Relaxed point defects in Mg2CdZnTe4 (I-4)

Each is one defect in a periodic cell, named by the atoms that it adds and removes. Nearby atoms may have rearranged, and its site needn't be the most stable one. Unless it was free, the lattice is the bulk crystal's, which may come from another functional.

One Te vacancy (Cd6Mg12Te23Zn6, charge +2), relaxed in r2SCAN:
47
Lattice="3.2014 -9.6041 -6.3978 3.2014 9.6041 -6.3978 9.6041 -3.2014 6.3978" pbc="T T T"
Mg 6.434 -3.263 -9.597
Te 8.087 -4.873 -8.066
Te 4.735 -1.562 -8.144
Te 11.107 -1.57 -8.014
Te 4.688 4.863 -8.002
Cd 6.367 -6.437 -6.466
Mg 9.579 -3.265 -6.397
Cd 6.001 -0.368 -6.015
Te 7.986 -8.048 -4.768
Te 4.887 -4.696 -4.771
Te 14.35 -1.721 -4.756
Te 4.811 8.06 -4.764
Te 11.244 -4.724 -4.728
Te 8.008 -1.711 -4.7
Te 11.311 1.623 -4.692
Te 4.812 1.727 -4.702
Te 7.913 4.776 -4.693
Zn 6.796 -10.003 -3.614
Mg 2.79 -5.995 -3.619
Mg 9.653 -6.422 -3.188
Zn 6.394 -3.186 -3.162
Zn 12.75 -3.178 -3.198
Mg 3.158 0.007 -3.199
Mg 9.599 0.015 -3.167
Zn 6.431 3.176 -3.156
Mg 9.612 6.424 -3.156
Te 11.315 -8.054 -1.684
Te 7.925 -4.79 -1.705
Te 4.89 -1.602 -1.69
Te 11.266 -1.645 -1.668
Te 1.488 1.639 -1.698
Te 7.956 1.654 -1.66
Te 11.278 4.768 -1.667
Cd 9.649 -9.594 -0.055
Mg 12.816 -6.385 -0.053
Cd 3.235 -3.167 -0.058
Cd 9.604 -3.203 -0.004
Mg 6.444 0.011 -0.024
Mg 12.75 -0.016 -0.001
Cd 9.621 3.217 0.014
Mg 6.778 -6.009 0.418
Te 11.173 -4.901 1.645
Te 8.024 -1.538 1.658
Te 11.166 1.527 1.663
Zn 9.618 -6.37 3.234
Zn 9.598 -0.005 3.151
Mg 9.612 -3.188 6.353

One Te vacancy (Cd6Mg12Te23Zn6, charge -2), relaxed in r2SCAN:
47
Lattice="3.2014 -9.6041 -6.3978 3.2014 9.6041 -6.3978 9.6041 -3.2014 6.3978" pbc="T T T"
Mg 6.378 -3.119 -9.579
Te 8.095 -4.779 -8.055
Te 10.997 -1.479 -8.125
Te 4.87 4.622 -8.127
Te 4.957 -1.36 -7.946
Mg 3.325 -3.095 -6.486
Cd 12.749 -0.086 -6.473
Cd 7.396 0.848 -6.532
Cd 6.459 -6.374 -6.4
Mg 9.677 -3.141 -6.367
Mg 3.251 3.126 -6.365
Cd 6.372 6.336 -6.4
Mg 9.371 2.896 -6.331
Te 4.827 -4.712 -4.761
Te 7.949 -1.676 -4.751
Te 14.32 -1.732 -4.793
Te 4.912 1.618 -4.751
Te 4.833 8.065 -4.772
Te 7.897 -8.108 -4.709
Te 11.256 -4.76 -4.688
Te 11.273 1.596 -4.688
Te 7.977 4.719 -4.689
Zn 5.317 -8.646 -3.46
Mg 3.455 -6.732 -3.295
Mg 9.55 -6.449 -3.214
Zn 6.435 -3.225 -3.218
Mg 9.6 -0.099 -3.172
Mg 3.232 0.014 -3.219
Zn 12.91 3.061 -3.198
Zn 6.335 3.216 -3.204
Zn 12.884 -3.29 -3.134
Mg 9.523 6.442 -3.099
Te 11.308 -8.018 -1.654
Te 4.872 -1.671 -1.663
Te 1.519 1.622 -1.657
Te 7.906 1.608 -1.667
Te 11.292 4.678 -1.728
Te 7.762 -4.95 -1.607
Te 11.259 -1.734 -1.6
Cd 9.495 -3.322 0.01
Mg 6.347 0.011 0.028
Cd 9.598 3.167 -0.001
Mg 12.774 6.317 -0.026
Te 11.19 -4.924 1.66
Te 8.006 -1.549 1.682
Te 11.196 1.505 1.672
Zn 9.601 -0.012 3.2

One Mg vacancy (Cd6Mg11Te24Zn6, charge -2), relaxed in r2SCAN:
47
Lattice="3.2014 -9.6041 -6.3978 3.2014 9.6041 -6.3978 9.6041 -3.2014 6.3978" pbc="T T T"
Mg 6.402 -3.171 -9.598
Zn 9.543 0.044 -9.516
Te 8.005 1.659 -8.188
Te 4.805 4.743 -8.181
Te 8.081 -4.846 -8.074
Te 4.716 -1.563 -8.051
Te 11.139 -1.567 -8.069
Cd 6.509 0.059 -6.493
Mg 9.564 3.114 -6.463
Mg 3.266 3.271 -6.461
Cd 6.293 6.349 -6.48
Mg 9.609 -3.198 -6.405
Cd 6.338 -6.304 -6.327
Mg 3.283 -3.242 -6.329
Mg 15.937 -3.141 -6.317
Cd 12.866 -0.104 -6.316
Te 4.847 1.668 -4.761
Te 7.967 4.725 -4.778
Te 7.955 -8.086 -4.739
Te 11.227 -4.732 -4.715
Te 7.978 -1.667 -4.739
Te 11.257 1.693 -4.744
Te 4.851 8.086 -4.741
Te 4.751 -4.806 -4.622
Te 14.461 -1.594 -4.607
Zn 6.349 -3.244 -3.298
Zn 12.871 -3.157 -3.274
Mg 9.586 -6.425 -3.179
Mg 3.208 0.003 -3.198
Mg 9.641 0.001 -3.215
Zn 6.402 3.208 -3.242
Mg 9.592 6.386 -3.212
Zn 12.849 3.141 -3.104
Te 7.91 -4.76 -1.671
Te 4.883 -1.647 -1.669
Te 11.297 -1.641 -1.663
Te 7.927 1.636 -1.679
Te 11.286 4.786 -1.656
Te 11.282 -8.041 -1.632
Te 1.53 1.633 -1.64
Cd 9.621 -3.222 -0.012
Mg 6.385 0 -0.003
Cd 9.606 3.216 0.001
Te 11.167 -4.889 1.681
Te 8.047 -1.52 1.666
Te 11.176 1.515 1.663
Zn 9.609 0.005 3.236

One Mg vacancy (Cd6Mg11Te24Zn6, charge -1, atomic moments summing to 0.6 μB), relaxed in r2SCAN:
47
Lattice="3.2014 -9.6041 -6.3978 3.2014 9.6041 -6.3978 9.6041 -3.2014 6.3978" pbc="T T T"
Mg 6.401 -3.183 -9.599
Te 8.076 -4.847 -8.073
Te 11.134 -1.544 -8.067
Te 8.045 1.606 -8.133
Te 4.77 4.779 -8.149
Te 4.701 -1.59 -8.048
Cd 6.436 0.027 -6.472
Cd 6.325 6.369 -6.474
Mg 9.607 -3.202 -6.416
Mg 3.24 3.242 -6.45
Cd 6.335 -6.294 -6.33
Mg 3.276 -3.276 -6.317
Mg 15.934 -3.125 -6.329
Cd 12.89 -0.108 -6.319
Te 7.967 -1.671 -4.755
Te 4.839 1.667 -4.755
Te 11.254 1.678 -4.765
Te 7.956 4.732 -4.763
Te 7.967 -8.073 -4.748
Te 11.238 -4.725 -4.723
Te 4.837 8.088 -4.749
Te 4.744 -4.847 -4.564
Te 14.483 -1.584 -4.562
Zn 6.349 -3.242 -3.296
Zn 12.866 -3.161 -3.271
Zn 6.371 -9.567 -3.199
Mg 9.606 -6.419 -3.179
Mg 3.202 0.008 -3.183
Mg 9.625 0 -3.218
Zn 6.393 3.2 -3.232
Zn 12.838 3.163 -3.181
Te 7.931 -4.745 -1.681
Te 4.888 -1.647 -1.674
Te 11.291 -1.646 -1.676
Te 7.928 1.64 -1.684
Te 11.295 4.777 -1.66
Te 11.286 -8.051 -1.627
Te 1.527 1.646 -1.632
Mg 6.381 -6.416 -0.057
Cd 9.622 -3.206 -0.01
Mg 6.399 -0.002 -0.013
Cd 9.605 3.209 -0.003
Te 11.179 -4.883 1.671
Te 8.051 -1.518 1.669
Te 11.172 1.516 1.662
Mg 6.396 -3.209 3.178
Zn 9.612 0.003 3.231

One Cd vacancy (Cd5Mg12Te24Zn6, charge -1, atomic moments summing to 0.6 μB), relaxed in r2SCAN:
47
Lattice="3.2014 -9.6041 -6.3978 3.2014 9.6041 -6.3978 9.6041 -3.2014 6.3978" pbc="T T T"
Zn 9.537 0.099 -9.551
Mg 6.308 -3.107 -9.538
Mg 6.485 3.109 -9.528
Te 8.058 -4.815 -8.094
Te 11.13 -1.544 -8.087
Te 4.739 4.81 -8.07
Te 4.829 -1.425 -7.925
Te 7.98 1.413 -7.929
Mg 3.269 -3.145 -6.47
Mg 9.537 3.138 -6.478
Mg 3.213 -9.599 -6.391
Cd 6.398 -6.367 -6.4
Mg 9.549 -3.132 -6.42
Cd 12.814 -0.01 -6.392
Mg 3.265 3.13 -6.386
Cd 6.386 6.398 -6.384
Te 7.882 -1.601 -4.773
Te 4.953 1.576 -4.791
Te 7.959 -8.078 -4.746
Te 4.817 -4.73 -4.714
Te 11.226 -4.685 -4.745
Te 14.373 -1.686 -4.719
Te 11.241 1.691 -4.743
Te 7.972 4.71 -4.741
Te 4.837 8.086 -4.718
Mg 9.603 -6.398 -3.222
Zn 6.427 -3.17 -3.239
Mg 3.252 0.029 -3.242
Mg 9.573 -0.008 -3.231
Zn 6.338 3.18 -3.247
Mg 9.594 6.391 -3.203
Zn 12.875 -3.293 -3.141
Te 11.288 -8.033 -1.673
Te 7.917 -4.767 -1.679
Te 4.871 -1.65 -1.661
Te 11.283 -1.646 -1.692
Te 1.534 1.64 -1.681
Te 7.915 1.652 -1.671
Te 11.292 4.758 -1.667
Cd 9.622 -3.214 -0.013
Mg 6.398 0.001 -0.012
Cd 9.596 3.199 0
Te 11.183 -4.892 1.661
Te 8.04 -1.531 1.658
Te 11.195 1.513 1.657
Zn 9.625 -6.421 3.193
Zn 9.607 0.002 3.185

One Zn vacancy (Cd6Mg12Te24Zn5, charge -2), relaxed in r2SCAN:
47
Lattice="3.2014 -9.6041 -6.3978 3.2014 9.6041 -6.3978 9.6041 -3.2014 6.3978" pbc="T T T"
Zn 9.599 -0.001 -9.598
Mg 6.468 -3.241 -9.515
Mg 6.392 3.197 -9.55
Te 8.139 -4.88 -8.117
Te 4.713 -1.575 -8.081
Te 11.125 -1.584 -8.071
Te 8.081 1.553 -8.036
Te 4.714 4.844 -8.03
Cd 6.457 -6.294 -6.447
Mg 9.513 -3.235 -6.437
Cd 12.778 -0.005 -6.405
Mg 9.557 3.283 -6.353
Cd 6.29 0.051 -6.338
Mg 3.246 3.114 -6.343
Te 7.959 -8.088 -4.756
Te 11.247 -4.736 -4.776
Te 4.817 -4.724 -4.705
Te 7.966 -1.654 -4.738
Te 14.371 -1.681 -4.733
Te 4.881 1.733 -4.664
Te 11.224 1.673 -4.733
Te 7.93 4.676 -4.675
Te 4.845 8.068 -4.736
Mg 3.236 0.054 -3.281
Mg 9.568 6.349 -3.274
Mg 9.605 -6.404 -3.239
Zn 6.393 -3.15 -3.202
Zn 12.781 -3.229 -3.217
Zn 12.785 3.186 -3.186
Mg 9.549 0.036 -3.122
Te 11.281 -8.047 -1.677
Te 7.923 -4.768 -1.694
Te 4.871 -1.6 -1.672
Te 11.286 -1.643 -1.684
Te 7.883 1.675 -1.721
Te 11.268 4.759 -1.655
Te 1.538 1.635 -1.647
Mg 12.803 -6.4 0.002
Cd 3.317 -3.244 0.045
Cd 9.597 -3.195 -0.014
Mg 0.012 -0.017 -0.004
Mg 6.486 0.046 -0.049
Cd 9.573 3.071 -0.047
Te 11.153 -4.888 1.668
Te 8.048 -1.522 1.679
Te 11.211 1.523 1.682
Zn 9.648 -0.008 3.189

One Zn vacancy (Cd6Mg12Te24Zn5, charge -1, atomic moments summing to 0.6 μB), relaxed in r2SCAN:
47
Lattice="3.2014 -9.6041 -6.3978 3.2014 9.6041 -6.3978 9.6041 -3.2014 6.3978" pbc="T T T"
Mg 6.465 -3.246 -9.576
Zn 9.587 0.002 -9.578
Mg 6.398 3.198 -9.563
Te 8.137 -4.893 -8.079
Te 4.73 -1.579 -8.086
Te 11.131 -1.576 -8.073
Te 8.074 1.566 -8.03
Te 4.723 4.842 -8.031
Cd 6.435 -6.339 -6.421
Mg 9.564 -3.22 -6.427
Cd 12.786 -0.005 -6.406
Cd 6.283 0.071 -6.354
Mg 3.265 3.105 -6.363
Mg 9.548 3.296 -6.356
Te 11.249 -4.734 -4.754
Te 7.942 -1.661 -4.763
Te 7.945 -8.087 -4.73
Te 4.827 -4.718 -4.716
Te 14.37 -1.683 -4.73
Te 11.229 1.689 -4.742
Te 4.861 8.067 -4.737
Te 4.891 1.74 -4.628
Te 7.916 4.663 -4.636
Mg 3.227 0.042 -3.282
Mg 9.601 -6.406 -3.221
Zn 6.396 -3.161 -3.202
Zn 12.787 -3.219 -3.215
Mg 9.553 0.036 -3.2
Zn 12.8 3.186 -3.19
Te 11.283 -8.05 -1.677
Te 7.919 -4.763 -1.69
Te 4.863 -1.618 -1.675
Te 11.269 -1.632 -1.687
Te 1.538 1.629 -1.654
Te 7.89 1.674 -1.674
Te 11.28 4.766 -1.669
Mg 12.803 -6.402 -0.008
Cd 3.317 -3.258 0.047
Cd 9.599 -3.204 -0.018
Mg 0.011 -0.015 -0.004
Mg 6.419 0.027 -0.025
Cd 9.6 3.138 -0.031
Te 11.156 -4.891 1.66
Te 8.055 -1.513 1.66
Te 11.2 1.499 1.66
Mg 6.371 -3.24 3.117
Zn 9.637 -0.013 3.197

One interstitial Te atom (Cd6Mg12Te25Zn6, charge -2), relaxed in r2SCAN:
49
Lattice="3.2014 -9.6041 -6.3978 3.2014 9.6041 -6.3978 9.6041 -3.2014 6.3978" pbc="T T T"
Mg 6.068 -3.09 -9.792
Zn 9.343 -0.317 -9.337
Te 7.814 -4.656 -8.439
Te 4.764 4.888 -8.068
Te 11.062 -1.787 -7.908
Te 4.781 -1.493 -7.909
Te 7.996 1.518 -7.905
Cd 6.615 -6.449 -6.353
Mg 9.651 -3.671 -6.366
Mg 3.233 3.325 -6.321
Cd 6.448 -0.058 -6.16
Te 9.624 -6.474 -6.134
Te 4.918 -4.695 -4.753
Te 8.079 -1.908 -4.814
Te 11.367 1.685 -4.837
Te 7.964 4.734 -4.773
Te 4.672 8.042 -4.796
Te 14.526 -1.513 -4.719
Te 4.779 1.678 -4.697
Te 7.602 -8.454 -4.373
Te 11.642 -4.404 -4.392
Mg 9.83 -0.212 -3.491
Mg 9.626 -6.394 -3.397
Mg 3.341 -6.329 -3.151
Zn 6.427 -3.163 -3.168
Mg 3.173 0.001 -3.164
Zn 6.379 3.201 -3.162
Zn 13.082 -2.909 -2.967
Te 8.123 1.384 -2.146
Te 11.275 -8.02 -1.733
Te 7.959 -4.788 -1.702
Te 1.531 1.69 -1.665
Te 11.223 4.78 -1.69
Te 4.934 -1.552 -1.633
Te 11.35 -1.513 -1.554
Mg 12.773 -12.749 -0.052
Cd 9.643 -9.661 -0.112
Cd 9.33 3.238 -0.099
Mg 6.432 -6.405 -0.01
Mg 12.797 -6.416 -0.01
Cd 9.579 -3.151 -0.033
Cd 3.227 -3.121 0.01
Mg 6.369 0.325 0.002
Te 10.965 1.545 1.529
Te 7.962 -1.459 1.597
Te 11.155 -4.858 1.654
Zn 9.592 -6.37 3.209
Mg 6.367 -3.165 3.155
Zn 9.574 -0.022 3.162

One interstitial Te atom (Cd6Mg12Te25Zn6, charge -1, atomic moments summing to 0.6 μB), relaxed in r2SCAN:
49
Lattice="3.2014 -9.6041 -6.3978 3.2014 9.6041 -6.3978 9.6041 -3.2014 6.3978" pbc="T T T"
Mg 6.163 -3.255 -9.624
Zn 9.4 -0.242 -9.429
Te 7.949 -4.875 -8.266
Te 4.755 4.911 -8.08
Te 11.036 -1.722 -7.956
Te 8.098 1.563 -7.982
Te 4.779 -1.508 -7.941
Cd 6.262 -6.431 -6.562
Cd 12.808 -0.076 -6.455
Mg 3.218 3.348 -6.358
Mg 9.629 -3.707 -6.31
Mg 3.237 -3.183 -6.314
Cd 6.513 -0.044 -6.272
Te 9.585 -6.763 -5.413
Te 7.183 -8.718 -5.146
Te 8.12 -1.84 -4.819
Te 4.798 1.664 -4.8
Te 11.35 1.693 -4.805
Te 7.957 4.761 -4.801
Te 4.959 -4.691 -4.74
Te 14.597 -1.485 -4.731
Te 4.637 7.918 -4.715
Te 11.74 -4.276 -4.548
Mg 9.772 -0.107 -3.408
Zn 6.38 3.18 -3.318
Zn 6.51 -3.168 -3.221
Mg 3.187 0.014 -3.216
Mg 9.559 6.426 -3.214
Mg 3.351 -6.281 -3.137
Zn 13.162 -2.826 -2.972
Mg 10.131 -5.948 -2.937
Te 8.03 1.523 -2.065
Te 4.936 -1.625 -1.768
Te 1.356 1.6 -1.823
Te 11.187 4.744 -1.664
Te 11.351 -8.038 -1.589
Te 7.986 -4.729 -1.638
Te 11.335 -1.515 -1.579
Mg 6.384 0.214 -0.151
Mg 6.462 -6.382 0.014
Cd 3.227 -3.089 -0.029
Cd 9.574 -3.078 0.043
Cd 9.293 3.179 -0.031
Mg 12.779 6.371 -0.019
Te 11.135 -4.84 1.65
Te 7.865 -1.436 1.586
Te 10.991 1.538 1.583
Zn 9.471 0.004 3.098
Zn 9.577 -6.345 3.213

Te in place of one Mg atom (Cd6Mg11Te25Zn6, charge +2), relaxed in r2SCAN:
48
Lattice="3.2014 -9.6041 -6.3978 3.2014 9.6041 -6.3978 9.6041 -3.2014 6.3978" pbc="T T T"
Mg 6.403 -3.24 -9.6
Te 6.404 3.203 -9.584
Te 8.087 -4.84 -8.065
Te 4.734 -1.592 -8.067
Te 11.127 -1.58 -8.054
Te 8.194 1.4 -7.982
Te 4.6 4.985 -7.999
Cd 6.468 -6.49 -6.476
Mg 9.595 -3.213 -6.396
Cd 6.305 -0.054 -6.322
Te 11.265 -4.72 -4.764
Te 4.962 -4.624 -4.811
Te 14.253 -1.775 -4.807
Te 7.992 -8.072 -4.731
Te 7.951 -1.7 -4.738
Te 4.842 1.7 -4.716
Te 11.218 1.658 -4.739
Te 7.963 4.715 -4.711
Te 4.826 8.066 -4.724
Zn 6.499 -9.69 -3.302
Mg 9.63 -6.382 -3.212
Mg 3.2 0.015 -3.2
Mg 9.573 -0.008 -3.191
Zn 6.411 3.199 -3.174
Zn 12.719 -3.287 -3.101
Zn 6.467 -3.134 -3.077
Te 11.299 -8.039 -1.698
Te 7.946 -4.775 -1.66
Te 4.872 -1.612 -1.656
Te 11.266 -1.637 -1.673
Te 1.508 1.649 -1.69
Te 7.921 1.633 -1.672
Te 11.274 4.76 -1.648
Cd 9.557 -9.514 -0.089
Mg 0.074 -0.04 -0.055
Mg 12.728 -6.364 -0.039
Mg 6.433 -6.341 0.039
Cd 9.59 -3.179 0.011
Mg 12.755 -0.06 0.041
Mg 6.427 0.006 0.007
Cd 9.598 3.167 -0.013
Cd 3.285 -3.152 0.064
Te 11.165 -4.859 1.663
Te 8.036 -1.523 1.672
Te 11.167 1.524 1.655
Zn 9.505 -6.314 3.085
Mg 6.417 -3.2 3.195
Zn 9.602 0 3.161

Te in place of one Mg atom (Cd6Mg11Te25Zn6, charge +1, atomic moments summing to 0.6 μB), loosely relaxed in r2SCAN:
48
Lattice="3.2014 -9.6041 -6.3978 3.2014 9.6041 -6.3978 9.6041 -3.2014 6.3978" pbc="T T T"
Mg 6.384 -3.236 -9.598
Te 8.084 -4.852 -8.08
Te 4.693 -1.602 -8.075
Te 11.15 -1.619 -8.05
Te 8.257 1.313 -7.96
Te 4.495 5.038 -7.98
Cd 6.469 -6.526 -6.492
Mg 9.601 -3.235 -6.396
Mg 15.997 -3.203 -6.391
Cd 6.31 -0.075 -6.36
Cd 12.805 -0.022 -6.393
Te 5.03 -4.576 -4.882
Te 11.238 1.679 -4.756
Te 7.937 4.713 -4.771
Te 7.981 -8.108 -4.732
Te 11.226 -4.752 -4.735
Te 8.005 -1.655 -4.746
Te 14.324 -1.727 -4.724
Te 4.835 1.686 -4.746
Te 4.808 8.069 -4.723
Zn 6.497 -9.739 -3.279
Mg 9.601 -6.416 -3.19
Zn 12.772 -3.236 -3.202
Zn 6.498 -3.114 -3.151
Mg 3.2 0.007 -3.209
Mg 9.618 0.027 -3.195
Zn 6.405 3.198 -3.215
Te 3.543 -6.072 -2.872
Te 11.263 -8.077 -1.675
Te 7.92 -4.772 -1.672
Te 11.269 -1.654 -1.69
Te 4.875 -1.637 -1.68
Te 1.49 1.615 -1.685
Te 7.91 1.635 -1.687
Te 11.233 4.789 -1.645
Mg 6.413 -6.39 0.006
Mg 12.704 -6.385 -0.043
Cd 3.202 -3.157 0.015
Cd 9.588 -3.184 -0.012
Mg 6.417 -0.007 -0.014
Mg 12.741 -0.049 0.018
Cd 9.575 3.179 -0.008
Te 11.152 -4.858 1.66
Te 8.026 -1.533 1.658
Te 11.141 1.51 1.661
Zn 9.47 -6.287 3.108
Mg 6.389 -3.221 3.165
Zn 9.585 -0.014 3.179

Mg in place of one Te atom (Cd6Mg13Te23Zn6, charge +2), loosely relaxed in r2SCAN:
48
Lattice="3.2014 -9.6041 -6.3978 3.2014 9.6041 -6.3978 9.6041 -3.2014 6.3978" pbc="T T T"
Mg 6.299 -3.358 -9.528
Mg 6.266 3.346 -9.54
Mg 6.673 0.16 -9.301
Te 8.071 -4.854 -8.012
Te 4.764 -1.562 -8.007
Te 4.654 4.884 -7.969
Te 11.145 -1.603 -7.935
Cd 6.807 0.634 -6.618
Cd 6.345 -6.41 -6.412
Mg 3.229 -3.237 -6.316
Mg 9.496 -3.194 -6.298
Te 7.86 -1.511 -4.852
Te 4.892 1.688 -4.769
Te 7.959 -8.05 -4.713
Te 11.196 -4.741 -4.733
Te 14.4 -1.717 -4.68
Te 11.271 1.649 -4.661
Te 4.811 8.039 -4.696
Te 4.855 -4.767 -4.637
Te 7.927 4.757 -4.639
Zn 6.792 -9.955 -3.458
Zn 6.399 -3.07 -3.253
Mg 3.234 0.007 -3.269
Mg 9.552 -0.06 -3.188
Mg 9.625 -6.408 -3.138
Zn 12.733 -3.325 -3.143
Zn 6.34 3.161 -3.143
Mg 9.633 6.42 -3.138
Te 11.35 -8.032 -1.658
Te 7.893 -4.723 -1.724
Te 11.287 -1.658 -1.681
Te 4.889 -1.574 -1.664
Te 1.548 1.628 -1.717
Te 7.924 1.636 -1.672
Te 11.274 4.751 -1.637
Cd 9.607 -9.468 -0.052
Cd 3.359 -3.291 -0.115
Cd 9.6 -3.192 -0.02
Mg 6.434 0.03 0.022
Mg 12.768 -0.047 0.048
Cd 9.563 3.192 0.004
Mg 6.686 -6.076 0.309
Te 11.163 -4.878 1.648
Te 11.109 1.487 1.646
Te 8.017 -1.545 1.671
Zn 9.627 -6.347 3.213
Zn 9.587 -0.042 3.179
Mg 9.628 -3.179 6.303

Mg in place of one Te atom (Cd6Mg13Te23Zn6, charge +4), relaxed in r2SCAN:
48
Lattice="3.2014 -9.6041 -6.3978 3.2014 9.6041 -6.3978 9.6041 -3.2014 6.3978" pbc="T T T"
Mg 6.261 -3.476 -9.828
Te 4.96 -1.488 -8.148
Te 8.087 -4.728 -8.035
Mg 7.986 -1.79 -7.98
Te 4.64 5.03 -7.979
Te 10.965 -1.424 -7.93
Mg 3.25 -3.103 -6.467
Cd 6.297 -6.352 -6.424
Mg 9.826 -3.459 -6.201
Cd 5.933 -0.193 -5.861
Te 8.066 -1.664 -4.855
Te 8.036 -7.94 -4.83
Te 4.875 -4.599 -4.763
Te 14.344 -1.576 -4.737
Te 11.275 1.799 -4.689
Te 7.903 4.898 -4.692
Te 11.447 -4.845 -4.598
Te 4.744 1.876 -4.636
Te 4.783 8.121 -4.637
Zn 6.876 -9.869 -3.694
Mg 2.765 -5.842 -3.569
Zn 6.379 -3.11 -3.195
Zn 12.839 -3.079 -3.208
Mg 3.126 0.066 -3.176
Mg 9.643 0.095 -3.231
Zn 6.486 3.283 -3.193
Mg 9.649 -6.4 -3.116
Mg 9.545 6.502 -3.105
Te 7.941 -4.67 -1.757
Te 11.341 -8.015 -1.659
Te 11.252 -1.634 -1.73
Te 4.91 -1.51 -1.714
Te 1.487 1.687 -1.658
Te 7.945 1.701 -1.728
Te 11.282 4.901 -1.646
Cd 3.269 -3.076 -0.077
Mg 12.762 -0.002 -0.119
Cd 9.676 3.209 -0.104
Mg 12.783 -12.683 0.023
Cd 9.624 -9.416 0.031
Cd 9.587 -3.124 0.006
Mg 6.483 0.066 -0.049
Mg 6.76 -5.856 0.363
Te 11.034 1.37 1.539
Te 11.201 -4.806 1.601
Te 7.949 -1.526 1.674
Zn 9.615 -6.208 3.208
Zn 9.515 -0.058 3.188

Mg in place of one Te atom (Cd6Mg13Te23Zn6, charge -2), relaxed in r2SCAN:
48
Lattice="3.2014 -9.6041 -6.3978 3.2014 9.6041 -6.3978 9.6041 -3.2014 6.3978" pbc="T T T"
Mg 6.305 -3.18 -9.661
Mg 6.429 3.047 -9.638
Mg 7.558 0.509 -8.828
Te 10.987 -1.612 -8.223
Te 8.038 -4.768 -8.084
Te 4.748 4.768 -8.063
Te 4.922 -1.383 -8.023
Mg 9.369 2.56 -6.661
Mg 3.31 -3.117 -6.488
Cd 12.615 -0.029 -6.546
Cd 6.384 -6.376 -6.439
Mg 9.589 -3.15 -6.382
Cd 6.348 6.359 -6.296
Cd 7.15 0.878 -6.019
Te 8.095 -7.997 -4.888
Te 14.249 -1.629 -4.871
Te 7.978 4.55 -4.853
Te 4.795 -4.741 -4.756
Te 11.271 -4.692 -4.752
Te 7.893 -1.756 -4.682
Te 11.223 1.63 -4.701
Te 4.759 8.12 -4.705
Te 4.709 1.68 -4.639
Mg 9.486 6.303 -3.25
Mg 9.594 -6.333 -3.241
Zn 6.404 -3.298 -3.156
Zn 12.893 -3.216 -3.208
Mg 9.598 -0.1 -3.23
Mg 3.14 -0.047 -3.156
Zn 12.831 3.108 -3.213
Zn 6.314 3.245 -3.219
Zn 7.019 -8.415 -2.41
Te 11.258 -7.991 -1.675
Te 7.912 1.611 -1.739
Te 11.258 4.72 -1.729
Te 7.798 -4.923 -1.586
Te 4.828 -1.7 -1.643
Te 11.264 -1.719 -1.65
Te 1.449 1.614 -1.646
Mg 6.429 -0.045 -0.068
Cd 9.525 -3.294 -0.025
Mg 12.781 -0.042 -0.007
Cd 9.559 3.179 -0.043
Mg 12.713 6.349 0.007
Te 11.171 -4.933 1.636
Te 11.094 1.477 1.64
Te 7.986 -1.585 1.668
Zn 9.522 -0.024 3.209

Mg in place of one Te atom (Cd6Mg13Te23Zn6, charge -4), loosely relaxed in r2SCAN:
48
Lattice="3.2014 -9.6041 -6.3978 3.2014 9.6041 -6.3978 9.6041 -3.2014 6.3978" pbc="T T T"
Mg 6.333 -3.136 -9.616
Mg 7.297 0.614 -8.909
Te 8.048 -4.788 -8.066
Te 11.193 -1.701 -8.107
Te 4.591 4.898 -8.096
Te 4.784 -1.451 -8.016
Mg 8.925 2.693 -7.152
Cd 6.407 -6.436 -6.413
Mg 9.621 -3.166 -6.391
Mg 3.243 3.193 -6.386
Mg 15.945 -3.238 -6.295
Cd 12.692 -0.088 -6.297
Cd 6.296 6.311 -6.263
Cd 7.156 0.739 -6.15
Te 4.836 -4.667 -4.856
Te 11.011 1.774 -4.93
Te 8.073 -8.085 -4.844
Te 8.023 4.556 -4.825
Te 11.275 -4.703 -4.719
Te 7.961 -1.764 -4.675
Te 14.502 -1.536 -4.622
Te 4.734 1.673 -4.613
Te 4.831 8.134 -4.64
Mg 9.631 -0.001 -3.317
Zn 12.634 3.098 -3.32
Mg 9.546 6.273 -3.261
Mg 9.589 -6.401 -3.235
Zn 6.471 -3.333 -3.188
Zn 12.919 -3.158 -3.223
Mg 3.165 -0.095 -3.17
Zn 6.371 3.267 -3.224
Mg 3.596 -6.16 -2.741
Zn 6.739 -8.824 -2.385
Te 11.221 -8.088 -1.675
Te 4.855 -1.758 -1.661
Te 11.316 -1.588 -1.711
Te 1.46 1.571 -1.65
Te 7.932 1.608 -1.715
Te 11.27 4.762 -1.659
Te 7.834 -4.957 -1.611
Cd 9.606 -3.288 -0.171
Mg 12.799 -6.355 -0.129
Mg 6.417 -0.064 -0.08
Cd 9.577 3.187 -0.019
Te 11.129 -4.931 1.627
Te 8.036 -1.619 1.607
Te 11.131 1.491 1.67
Zn 9.53 -0.057 3.19
